Relaxed structures: GaAs0.5Sb0.5/Al0.1875Ga0.8125As0.4375Sb0.5625 on InP(001)

Each layer is strained to the substrate's lattice, and an alloy is one quasirandom cell.

A superlattice of the two layers (Al4As25Ga44Sb23), relaxed in r2SCAN:
96
Lattice="8.3226 0 0 0 8.3226 0 0 0 35.4341" pbc="T T T"
Ga 8.274 4.129 0.688
Ga 8.317 0.034 0.763
Ga 4.226 4.081 0.771
Ga 4.162 0.067 0.855
As 2.049 0.037 2.199
As 6.269 0.026 2.185
Sb 2.06 4.14 2.247
As 6.276 4.131 2.156
Ga 6.309 6.241 3.517
Ga 6.27 2.076 3.604
Ga 1.988 6.367 3.64
Ga 2.06 1.97 3.728
As 4.2 2.036 5.033
As 8.275 6.279 5.026
As 8.289 2.05 5.062
Sb 4.186 6.268 5.08
Ga 8.314 4.168 6.373
Ga 8.224 0.001 6.478
Ga 4.163 4.03 6.474
Ga 4.273 0.114 6.581
Sb 2.055 0.034 8.019
As 6.282 0.045 8.001
Sb 2.044 4.121 8.007
Sb 6.272 4.134 8.007
Ga 6.245 6.363 9.42
Ga 6.347 1.976 9.535
Ga 2.084 6.236 9.542
Ga 1.96 2.08 9.655
As 8.272 2.04 11.077
Sb 4.195 2.052 11.07
Sb 4.209 6.276 11.064
Sb 8.282 6.265 11.061
Ga 8.199 4.05 12.501
Ga 8.316 0.095 12.602
Ga 4.309 4.164 12.601
Ga 4.163 0.003 12.697
As 2.05 0.038 14.027
As 6.27 0.026 14.034
Sb 2.06 4.142 13.967
As 6.286 4.13 14.073
Ga 1.962 6.329 15.416
Ga 6.354 6.27 15.403
Ga 2.098 2.014 15.505
Ga 6.238 2.046 15.49
As 4.156 2.046 16.909
As 0.015 2.051 16.858
As 0.006 6.279 16.9
Sb 4.15 6.262 16.868
Al 0.01 4.136 18.197
Ga 0.062 0.038 18.311
Ga 4.159 4.07 18.327
Ga 4.076 0.076 18.404
As 2.043 0.038 19.821
Sb 6.26 0.031 19.848
Sb 2.049 4.136 19.861
Sb 6.281 4.124 19.861
Ga 2.009 6.363 21.286
Ga 2.061 1.973 21.383
Ga 6.335 6.26 21.374
Ga 6.259 2.054 21.478
As 0.019 2.033 22.826
As 4.143 2.021 22.806
As 0.028 6.302 22.785
Sb 4.153 6.28 22.829
Al 0.017 4.174 24.08
Ga 4.142 4.039 24.21
Ga 0.001 0.003 24.277
Ga 4.164 0.099 24.371
As 2.053 0.037 25.715
As 6.272 0.04 25.723
Sb 2.042 4.136 25.733
Sb 6.274 4.138 25.73
Ga 2.082 6.352 27.137
Al 1.975 1.968 27.243
Ga 6.24 6.368 27.168
Ga 6.342 1.968 27.268
As 0.021 2.004 28.729
Sb 0.018 6.289 28.737
Sb 4.141 6.306 28.745
Sb 4.15 2.025 28.759
Al 0.001 4.022 30.133
Ga 0.087 0.097 30.299
Ga 4.166 4.169 30.262
Ga 4.048 0 30.416
Sb 6.266 0.027 31.812
Sb 2.046 4.135 31.79
Sb 6.28 4.124 31.803
As 2.033 0.038 31.85
Ga 1.96 6.324 33.268
Ga 6.376 6.251 33.328
Ga 2.084 2.013 33.369
Ga 6.219 2.06 33.429
Sb 4.161 6.263 34.74
As 4.15 2.048 34.808
As 8.318 2.058 34.756
As 0.012 6.266 34.799
